Relaxed structures from a DFT study of these cases:
- the reaction H2 → H* + H* on bare C54-TiSi2(001)
- H2 adsorbed on bare C54-TiSi2(001)

They can include metastable forms and reference structures, such as a clean host or a free molecule. Learned potentials proposed many of the starting structures, and made any amorphous part.

A slab (H2Si64Ti32), relaxed in r2SCAN+rVV10 with the first 48 atoms held:
98
Lattice="12.5473 0 0 -1.763 12.492 0 0 0 22.5" pbc="T T F"
Si 4.962 0.254 6
Ti 2.242 0.781 6
Si 12.07 1.307 6
Si 9.447 1.816 6
Ti 6.727 2.342 6
Si 4.008 2.869 6
Si 1.384 3.377 6
Ti 11.212 3.904 6
Si 8.493 4.43 6
Si 5.869 4.939 6
Ti 3.15 5.465 6
Si 0.43 5.992 6
Si 10.354 6.5 6
Ti 7.634 7.027 6
Si 4.915 7.553 6
Si 2.292 8.062 6
Ti -0.428 8.588 6
Si 9.4 9.115 6
Si 6.776 9.623 6
Ti 4.057 10.15 6
Si 1.338 10.676 6
Si -1.286 11.184 6
Ti 8.542 11.711 6
Si 5.822 12.238 6
Ti 0 0 8.127
Si 9.828 0.527 8.127
Si 7.204 1.035 8.127
Ti 4.485 1.562 8.127
Si 1.765 2.088 8.127
Si 11.689 2.596 8.127
Ti 8.97 3.123 8.127
Si 6.25 3.65 8.127
Si 3.627 4.158 8.127
Ti 0.907 4.684 8.127
Si 10.735 5.211 8.127
Si 8.112 5.719 8.127
Ti 5.392 6.246 8.127
Si 2.673 6.773 8.127
Si 0.049 7.281 8.127
Ti 9.877 7.808 8.127
Si 7.158 8.334 8.127
Si 4.534 8.842 8.127
Ti 1.814 9.369 8.127
Si -0.905 9.896 8.127
Si 9.019 10.404 8.127
Ti 6.299 10.93 8.127
Si 3.58 11.457 8.127
Si 0.956 11.965 8.127
Ti 11.664 6.246 10.244
Ti 8.088 9.369 10.245
Ti 4.511 12.49 10.243
Si 3.538 0.576 10.288
Si 0.909 1.07 10.262
Si 8.062 2.057 10.26
Si 5.433 2.548 10.299
Ti 2.7 3.126 10.25
Si -0.04 3.702 10.29
Si 9.876 4.195 10.263
Ti 7.18 4.683 10.345
Si 4.483 5.172 10.265
Si 1.858 5.667 10.29
Si 8.927 6.825 10.29
Si 6.297 7.315 10.259
Ti 3.602 7.809 10.34
Si 0.904 8.299 10.261
Si 10.824 8.789 10.29
Si 5.352 9.946 10.287
Si 2.723 10.438 10.261
Ti 0.025 10.931 10.348
Si 9.878 11.419 10.26
Si 7.246 11.913 10.287
Ti 10.759 1.563 10.352
Si 11.278 0.025 12.392
Ti 8.602 0.732 12.385
Si 3.131 1.923 12.447
Ti 0.357 2.385 12.388
Si 7.68 3.15 12.395
Si 10.199 3.086 12.395
Ti 5.025 3.863 12.428
Si 2.235 4.322 12.448
Ti 9.337 5.518 12.39
Si 6.651 6.21 12.386
Si 4.135 6.303 12.382
Ti 1.448 6.984 12.394
Ti 5.752 8.633 12.389
Si 3.069 9.323 12.391
Si 0.554 9.409 12.389
Ti 10.415 10.097 12.389
Ti 2.183 11.756 12.39
Si -0.524 12.449 12.393
Si 5.854 1.162 12.466
Si -0.459 5.062 12.462
Si 11.251 7.423 12.466
Si 8.5 8.19 12.466
Si 7.656 10.548 12.464
Si 4.937 11.298 12.457
H 4.594 3.609 14.397
H 5.323 3.898 14.452

A slab (H2Si64Ti32), relaxed in r2SCAN+rVV10 with the first 48 atoms held:
98
Lattice="12.5473 0 0 -1.763 12.492 0 0 0 22.5" pbc="T T F"
Si 4.962 0.254 6
Ti 2.242 0.781 6
Si 12.07 1.307 6
Si 9.447 1.816 6
Ti 6.727 2.342 6
Si 4.008 2.869 6
Si 1.384 3.377 6
Ti 11.212 3.904 6
Si 8.493 4.43 6
Si 5.869 4.939 6
Ti 3.15 5.465 6
Si 0.43 5.992 6
Si 10.354 6.5 6
Ti 7.634 7.027 6
Si 4.915 7.553 6
Si 2.292 8.062 6
Ti -0.428 8.588 6
Si 9.4 9.115 6
Si 6.776 9.623 6
Ti 4.057 10.15 6
Si 1.338 10.676 6
Si -1.286 11.184 6
Ti 8.542 11.711 6
Si 5.822 12.238 6
Ti 0 0 8.127
Si 9.828 0.527 8.127
Si 7.204 1.035 8.127
Ti 4.485 1.562 8.127
Si 1.765 2.088 8.127
Si 11.689 2.596 8.127
Ti 8.97 3.123 8.127
Si 6.25 3.65 8.127
Si 3.627 4.158 8.127
Ti 0.907 4.684 8.127
Si 10.735 5.211 8.127
Si 8.112 5.719 8.127
Ti 5.392 6.246 8.127
Si 2.673 6.773 8.127
Si 0.049 7.281 8.127
Ti 9.877 7.808 8.127
Si 7.158 8.334 8.127
Si 4.534 8.842 8.127
Ti 1.814 9.369 8.127
Si -0.905 9.896 8.127
Si 9.019 10.404 8.127
Ti 6.299 10.93 8.127
Si 3.58 11.457 8.127
Si 0.956 11.965 8.127
Ti 6.274 0 10.245
Ti -0.882 6.247 10.242
Ti 8.089 9.369 10.245
Si 3.534 0.58 10.291
Si 0.908 1.076 10.266
Ti 10.759 1.563 10.346
Si 8.065 2.052 10.262
Si 5.431 2.545 10.29
Ti 2.692 3.121 10.25
Si -0.042 3.698 10.299
Si 9.878 4.191 10.26
Si 4.483 5.175 10.262
Si 1.853 5.67 10.289
Si 8.931 6.825 10.289
Si 6.298 7.319 10.26
Ti 3.604 7.808 10.348
Si 0.907 8.299 10.261
Si 10.823 8.791 10.288
Si 5.353 9.949 10.29
Si 2.723 10.44 10.26
Ti 0.027 10.93 10.341
Si 9.88 11.422 10.26
Si 7.249 11.913 10.29
Ti 7.181 4.683 10.351
Si 11.289 0.035 12.388
Ti 8.602 0.73 12.389
Ti 0.364 2.382 12.429
Si 10.252 3.094 12.393
Si 7.735 3.162 12.393
Ti 5.036 3.861 12.389
Si 2.258 4.322 12.448
Ti 9.338 5.513 12.386
Si 6.662 6.219 12.39
Si 4.154 6.289 12.392
Ti 1.448 6.982 12.39
Ti 5.76 8.64 12.388
Si 3.071 9.33 12.388
Si 0.556 9.414 12.391
Ti 10.422 10.103 12.388
Ti 2.182 11.755 12.392
Si -0.506 12.437 12.382
Si 5.854 1.181 12.463
Si 3.152 1.928 12.451
Si -0.458 5.082 12.464
Si 11.243 7.435 12.46
Si 8.516 8.191 12.466
Si 7.673 10.55 12.464
Si 4.928 11.314 12.465
H 0.806 2.644 14.397
H 0.081 2.349 14.46

A slab (H2Si64Ti32), relaxed in r2SCAN+rVV10 with the first 48 atoms held:
98
Lattice="12.5473 0 0 -1.763 12.492 0 0 0 22.5" pbc="T T F"
Si 4.962 0.254 6
Ti 2.242 0.781 6
Si 12.07 1.307 6
Si 9.447 1.816 6
Ti 6.727 2.342 6
Si 4.008 2.869 6
Si 1.384 3.377 6
Ti 11.212 3.904 6
Si 8.493 4.43 6
Si 5.869 4.939 6
Ti 3.15 5.465 6
Si 0.43 5.992 6
Si 10.354 6.5 6
Ti 7.634 7.027 6
Si 4.915 7.553 6
Si 2.292 8.062 6
Ti -0.428 8.588 6
Si 9.4 9.115 6
Si 6.776 9.623 6
Ti 4.057 10.15 6
Si 1.338 10.676 6
Si -1.286 11.184 6
Ti 8.542 11.711 6
Si 5.822 12.238 6
Ti 0 0 8.127
Si 9.828 0.527 8.127
Si 7.204 1.035 8.127
Ti 4.485 1.562 8.127
Si 1.765 2.088 8.127
Si 11.689 2.596 8.127
Ti 8.97 3.123 8.127
Si 6.25 3.65 8.127
Si 3.627 4.158 8.127
Ti 0.907 4.684 8.127
Si 10.735 5.211 8.127
Si 8.112 5.719 8.127
Ti 5.392 6.246 8.127
Si 2.673 6.773 8.127
Si 0.049 7.281 8.127
Ti 9.877 7.808 8.127
Si 7.158 8.334 8.127
Si 4.534 8.842 8.127
Ti 1.814 9.369 8.127
Si -0.905 9.896 8.127
Si 9.019 10.404 8.127
Ti 6.299 10.93 8.127
Si 3.58 11.457 8.127
Si 0.956 11.965 8.127
Ti 6.273 0 10.245
Ti 2.696 3.122 10.243
Ti 8.087 9.369 10.244
Si 3.537 0.577 10.288
Si 0.908 1.069 10.26
Ti 10.758 1.562 10.349
Si 8.064 2.051 10.259
Si 5.431 2.544 10.289
Si -0.04 3.699 10.287
Si 9.879 4.194 10.262
Ti 7.181 4.686 10.349
Si 4.485 5.178 10.26
Si 1.857 5.671 10.299
Ti -0.878 6.248 10.251
Si 8.931 6.824 10.29
Si 6.298 7.317 10.262
Ti 3.602 7.806 10.347
Si 0.905 8.296 10.265
Si 10.827 8.791 10.291
Si 5.35 9.948 10.29
Si 2.72 10.44 10.259
Ti 0.024 10.932 10.34
Si 9.874 11.421 10.261
Si 7.246 11.911 10.29
Si 11.291 0.039 12.388
Ti 8.602 0.73 12.387
Ti 0.362 2.384 12.388
Si 7.694 3.148 12.39
Si 10.202 3.079 12.393
Ti 5.018 3.853 12.387
Si -0.429 5.042 12.443
Ti 9.331 5.509 12.39
Si 6.631 6.207 12.393
Si 4.114 6.275 12.393
Ti 1.454 6.989 12.427
Si 11.208 7.446 12.446
Ti 5.758 8.638 12.389
Si 3.069 9.334 12.387
Si 0.555 9.427 12.383
Ti 10.417 10.107 12.396
Ti 2.178 11.759 12.389
Si -0.503 12.448 12.39
Si 5.85 1.176 12.468
Si 3.112 1.934 12.46
Si 2.264 4.287 12.464
Si 8.505 8.191 12.464
Si 7.669 10.548 12.465
Si 4.929 11.31 12.464
H 1.022 6.728 14.393
H 1.741 7.043 14.45

A slab (H2Si64Ti32), relaxed in r2SCAN+rVV10 with the first 48 atoms held:
98
Lattice="12.5473 0 0 -1.763 12.492 0 0 0 22.5" pbc="T T F"
Si 4.962 0.254 6
Ti 2.242 0.781 6
Si 12.07 1.307 6
Si 9.447 1.816 6
Ti 6.727 2.342 6
Si 4.008 2.869 6
Si 1.384 3.377 6
Ti 11.212 3.904 6
Si 8.493 4.43 6
Si 5.869 4.939 6
Ti 3.15 5.465 6
Si 0.43 5.992 6
Si 10.354 6.5 6
Ti 7.634 7.027 6
Si 4.915 7.553 6
Si 2.292 8.062 6
Ti -0.428 8.588 6
Si 9.4 9.115 6
Si 6.776 9.623 6
Ti 4.057 10.15 6
Si 1.338 10.676 6
Si -1.286 11.184 6
Ti 8.542 11.711 6
Si 5.822 12.238 6
Ti 0 0 8.127
Si 9.828 0.527 8.127
Si 7.204 1.035 8.127
Ti 4.485 1.562 8.127
Si 1.765 2.088 8.127
Si 11.689 2.596 8.127
Ti 8.97 3.123 8.127
Si 6.25 3.65 8.127
Si 3.627 4.158 8.127
Ti 0.907 4.684 8.127
Si 10.735 5.211 8.127
Si 8.112 5.719 8.127
Ti 5.392 6.246 8.127
Si 2.673 6.773 8.127
Si 0.049 7.281 8.127
Ti 9.877 7.808 8.127
Si 7.158 8.334 8.127
Si 4.534 8.842 8.127
Ti 1.814 9.369 8.127
Si -0.905 9.896 8.127
Si 9.019 10.404 8.127
Ti 6.299 10.93 8.127
Si 3.58 11.457 8.127
Si 0.956 11.965 8.127
Ti 6.273 0 10.245
Ti 2.697 3.123 10.245
Ti 8.088 9.37 10.243
Si 3.537 0.58 10.29
Si 0.91 1.07 10.26
Ti 10.76 1.561 10.341
Si 8.064 2.053 10.258
Si 5.434 2.544 10.291
Si -0.042 3.702 10.291
Si 9.878 4.197 10.265
Ti 7.181 4.686 10.345
Si 4.487 5.175 10.262
Si 1.855 5.667 10.289
Ti 11.663 6.243 10.25
Si 8.929 6.822 10.3
Si 6.298 7.314 10.259
Si 0.905 8.299 10.262
Si 10.824 8.794 10.289
Si 5.353 9.949 10.287
Si 2.72 10.443 10.26
Ti 0.026 10.93 10.348
Si 9.876 11.423 10.261
Si 7.245 11.915 10.286
Ti 3.602 7.806 10.352
Si 11.29 0.043 12.391
Ti 8.61 0.735 12.388
Ti 0.363 2.384 12.392
Si 10.223 3.066 12.381
Si 7.709 3.157 12.386
Ti 5.025 3.853 12.39
Si -0.419 5.049 12.449
Ti 9.336 5.507 12.427
Si 6.681 6.22 12.394
Si 4.163 6.285 12.393
Ti 1.46 6.985 12.387
Si 11.228 7.447 12.445
Ti 5.759 8.638 12.384
Si 3.081 9.344 12.39
Si 0.572 9.412 12.393
Ti 10.413 10.103 12.39
Ti 2.183 11.764 12.389
Si -0.505 12.452 12.389
Si 5.861 1.176 12.468
Si 3.11 1.947 12.467
Si 2.271 4.307 12.461
Si 8.503 8.208 12.468
Si 7.66 10.561 12.457
Si 4.942 11.312 12.464
H 9.032 5.492 14.45
H 9.772 5.751 14.395

A slab (H2Si64Ti32), relaxed in r2SCAN+rVV10 with the first 48 atoms held:
98
Lattice="12.5473 0 0 -1.763 12.492 0 0 0 22.5" pbc="T T F"
Si 4.962 0.254 6
Ti 2.242 0.781 6
Si 12.07 1.307 6
Si 9.447 1.816 6
Ti 6.727 2.342 6
Si 4.008 2.869 6
Si 1.384 3.377 6
Ti 11.212 3.904 6
Si 8.493 4.43 6
Si 5.869 4.939 6
Ti 3.15 5.465 6
Si 0.43 5.992 6
Si 10.354 6.5 6
Ti 7.634 7.027 6
Si 4.915 7.553 6
Si 2.292 8.062 6
Ti -0.428 8.588 6
Si 9.4 9.115 6
Si 6.776 9.623 6
Ti 4.057 10.15 6
Si 1.338 10.676 6
Si -1.286 11.184 6
Ti 8.542 11.711 6
Si 5.822 12.238 6
Ti 0 0 8.127
Si 9.828 0.527 8.127
Si 7.204 1.035 8.127
Ti 4.485 1.562 8.127
Si 1.765 2.088 8.127
Si 11.689 2.596 8.127
Ti 8.97 3.123 8.127
Si 6.25 3.65 8.127
Si 3.627 4.158 8.127
Ti 0.907 4.684 8.127
Si 10.735 5.211 8.127
Si 8.112 5.719 8.127
Ti 5.392 6.246 8.127
Si 2.673 6.773 8.127
Si 0.049 7.281 8.127
Ti 9.877 7.808 8.127
Si 7.158 8.334 8.127
Si 4.534 8.842 8.127
Ti 1.814 9.369 8.127
Si -0.905 9.896 8.127
Si 9.019 10.404 8.127
Ti 6.299 10.93 8.127
Si 3.58 11.457 8.127
Si 0.956 11.965 8.127
Ti 6.273 0 10.245
Ti 2.696 3.122 10.243
Ti -0.877 6.248 10.25
Ti 8.087 9.369 10.244
Si 3.537 0.577 10.288
Si 0.908 1.069 10.261
Ti 10.758 1.562 10.349
Si 8.063 2.051 10.26
Si 5.431 2.544 10.289
Si -0.04 3.699 10.288
Si 9.878 4.194 10.262
Ti 7.181 4.687 10.35
Si 4.484 5.178 10.26
Si 1.857 5.67 10.298
Si 8.931 6.825 10.29
Si 6.297 7.317 10.262
Ti 3.602 7.806 10.347
Si 0.906 8.295 10.266
Si 10.827 8.79 10.291
Si 5.35 9.948 10.29
Si 2.72 10.439 10.259
Ti 0.024 10.932 10.34
Si 9.875 11.421 10.26
Si 7.246 11.912 10.29
Si 11.289 0.038 12.388
Ti 8.602 0.73 12.388
Ti 0.363 2.385 12.389
Si 10.206 3.08 12.393
Si 7.697 3.15 12.39
Ti 5.02 3.854 12.387
Si -0.438 5.045 12.445
Ti 9.328 5.508 12.389
Si 6.631 6.209 12.393
Si 4.116 6.276 12.393
Ti 1.453 6.988 12.427
Si 11.208 7.443 12.446
Ti 5.758 8.639 12.388
Si 3.069 9.334 12.387
Si 0.555 9.426 12.383
Ti 10.416 10.106 12.395
Ti 2.176 11.758 12.389
Si -0.506 12.447 12.39
Si 5.846 1.177 12.467
Si 3.115 1.934 12.46
Si 2.266 4.288 12.464
Si 8.506 8.189 12.464
Si 7.67 10.548 12.465
Si 4.928 11.311 12.465
H 1.02 6.73 14.395
H 1.736 7.049 14.451
